Relaxed crystal structures

N2S3Cl2 (P21), relaxed in r2SCAN+D4:
{"group": "P2_1", "cell": {"a": 5.735, "b": 9.914, "c": 5.504, "beta": 104.7}, "sites": [["S", "2a", 0.7237, 0, 0.0624], ["S", "2a", 0.1482, 0.1386, 0.2669], ["S", "2a", 0.8781, 0.161, 0.4815], ["N", "2a", 0.9756, 0.052, 1.0476], ["N", "2a", 0.6923, 0.0566, 0.33], ["Cl", "2a", 0.6009, 0.7218, 0.2315], ["Cl", "2a", 0.2344, 0.8647, 0.6358]]}

SOCl2 (P21/c), relaxed in r2SCAN+D4:
{"group": "P2_1/c", "cell": {"a": 8.902, "b": 5.846, "c": 7.522, "beta": 103.24}, "sites": [["S", "4e", 0.1623, -0.0658, 0.8204], ["O", "4e", 0.0832, 0.7986, 0.6668], ["Cl", "4e", 0.26, 0.2153, 0.7147], ["Cl", "4e", 0.3679, 0.7656, 0.9376]]}

H2S3Cl3F3 (P1), no spin, relaxed in r2SCAN+D4:
{"group": "P1", "cell": {"a": 6.842, "b": 6.82, "c": 5.103, "alpha": 102, "beta": 82.95, "gamma": 65.52}, "sites": [["S", "1a", 0, 0, 0], ["S", "1a", 0.3207, 0.8093, 0.7476], ["S", "1a", 0.8219, 0.2528, 0.8122], ["Cl", "1a", 0.8686, 0.7889, 0.9376], ["Cl", "1a", 0.2655, 0.6599, 0.4029], ["Cl", "1a", 0.6286, 0.1468, 0.6231], ["F", "1a", 0.0667, 0.334, 0.098], ["F", "1a", 0.3655, 0.0611, 0.2227], ["F", "1a", -0.2459, 0.5568, 0.4764], ["H", "1a", 0.2499, 0.1874, 0.1829], ["H", "1a", -0.1146, 0.4697, 0.322]]}

HS3Cl3F2 (P1), no spin, relaxed in r2SCAN+D4:
{"group": "P1", "cell": {"a": 7.456, "b": 6.378, "c": 5.035, "alpha": 106.86, "beta": 89.35, "gamma": 63.31}, "sites": [["S", "1a", 0, 0, 0], ["S", "1a", 0.2389, 0.8984, 0.6739], ["S", "1a", 0.7563, 0.3436, 0.9876], ["Cl", "1a", 0.8921, 0.7554, 0.8341], ["Cl", "1a", 0.2464, 0.6151, 0.361], ["Cl", "1a", 0.5899, 0.2472, 0.7195], ["F", "1a", 0.1189, 0.2374, 0.1253], ["F", "1a", 0.4485, -0.0017, 0.2656], ["H", "1a", 0.3199, 0.0988, 0.2201]]}

H2S3Cl3F3 (P1), relaxed in r2SCAN+D4:
{"group": "P1", "cell": {"a": 9.224, "b": 7.509, "c": 4.067, "alpha": 117.9, "beta": 100.43, "gamma": 57.52}, "sites": [["S", "1a", 0, 0, 0], ["S", "1a", 0.2389, 0.8215, 0.6746], ["S", "1a", 0.8313, 0.3253, 0.9549], ["Cl", "1a", 0.8957, 0.8013, 0.692], ["Cl", "1a", 0.2631, 0.5241, 0.2513], ["Cl", "1a", 0.6434, 0.287, 0.6586], ["F", "1a", 0.1118, 0.2081, 0.2313], ["F", "1a", 0.3688, 1.1057, 0.5403], ["F", "1a", 0.6165, 0.7951, 1.0402], ["H", "1a", 0.2593, 0.1525, 0.4223], ["H", "1a", 0.5249, 0.9107, 1.2345]]}

H2S3Cl3F3 (P1), relaxed in r2SCAN+rVV10:
{"group": "P1", "cell": {"a": 9.164, "b": 7.412, "c": 3.97, "alpha": 117.47, "beta": 100.39, "gamma": 57.8}, "sites": [["S", "1a", 0, 0, 0], ["S", "1a", 0.2405, 0.8222, 0.6737], ["S", "1a", 0.8319, 0.3279, 0.9497], ["Cl", "1a", 0.8953, 0.7994, 0.6824], ["Cl", "1a", 0.2648, 0.5219, 0.2461], ["Cl", "1a", 0.6418, 0.2893, 0.651], ["F", "1a", 0.1131, 0.2108, 0.2358], ["F", "1a", 0.3742, 0.102, 0.5409], ["F", "1a", 0.6163, 0.7944, 0.0219], ["H", "1a", 0.2627, 0.1517, 0.4242], ["H", "1a", 0.5267, 0.9092, 0.2246]]}
